Relaxed point defects in TeBa3Si4 (Pnma)

Each is one defect in a periodic cell, named by the atoms that it adds and removes. Nearby atoms may have rearranged, and its site needn't be the most stable one. Unless it was free, the lattice is the bulk crystal's, which may come from another functional.

One Te vacancy (Ba24Si32Te7), relaxed in r2SCAN:
63
Lattice="-9.167 0 8.9482 -9.167 0 -8.9482 -18.3341 -13.4235 0" pbc="T T T"
Ba -23.184 -10.075 -7.95
Ba -16.446 -5.825 -7.141
Ba -11.763 -0.837 -6.286
Si -14.047 -3.308 -6.112
Si -22.076 -11.311 -4.824
Si -22.104 -8.873 -4.813
Si -24.157 -10.12 -4.72
Te -18.334 -6.712 -4.474
Si -12.511 -3.303 -4.228
Si -14.564 -4.55 -4.135
Si -14.592 -2.113 -4.124
Ba -8.897 -3.368 -3.48
Ba -18.043 -3.347 -3.432
Si -22.622 -10.115 -2.836
Ba -24.905 -12.587 -2.663
Ba -24.809 -7.615 -2.661
Ba -15.616 -7.62 -2.677
Ba -29.397 -12.626 -1.929
Ba -20.245 -12.529 -1.832
Ba -20.222 -7.598 -1.807
Si -27.206 -10.143 -1.694
Si -17.999 -10.073 -1.624
Ba -13.485 -3.348 -0.998
Si -10.014 -4.581 -0.354
Si -10.017 -2.142 -0.374
Si -19.168 -4.525 -0.279
Si -19.175 -2.089 -0.306
Si -7.956 -3.357 -0.248
Si -17.106 -3.283 -0.192
Te -22.918 -6.712 0
Te -13.751 -6.712 0
Te -13.751 0 0
Te -4.584 0 0
Si -28.729 -10.141 0.192
Si -19.545 -10.066 0.248
Si -26.66 -11.334 0.306
Si -26.668 -8.899 0.279
Si -17.484 -11.281 0.374
Si -17.487 -8.842 0.354
Ba -23.188 -10.08 0.983
Si -9.502 -3.35 1.624
Si -18.629 -3.28 1.694
Ba -16.451 -5.811 1.81
Ba -7.256 -0.895 1.832
Ba -16.439 -0.797 1.929
Ba -11.84 -0.887 2.63
Ba -21.026 -5.809 2.661
Ba -11.885 -5.804 2.677
Si -14.097 -3.339 2.847
Ba -27.792 -10.076 3.432
Ba -18.605 -10.056 3.48
Si -21.975 -11.281 4.131
Si -22.055 -8.849 4.124
Si -24.086 -10.122 4.203
Te -18.334 -6.712 4.474
Te -9.167 0 4.474
Si -12.582 -3.301 4.745
Si -14.613 -4.574 4.825
Si -14.693 -2.142 4.818
Si -22.571 -10.085 6.101
Ba -24.828 -12.537 6.318
Ba -20.217 -7.613 7.138
Ba -13.481 -3.343 7.966
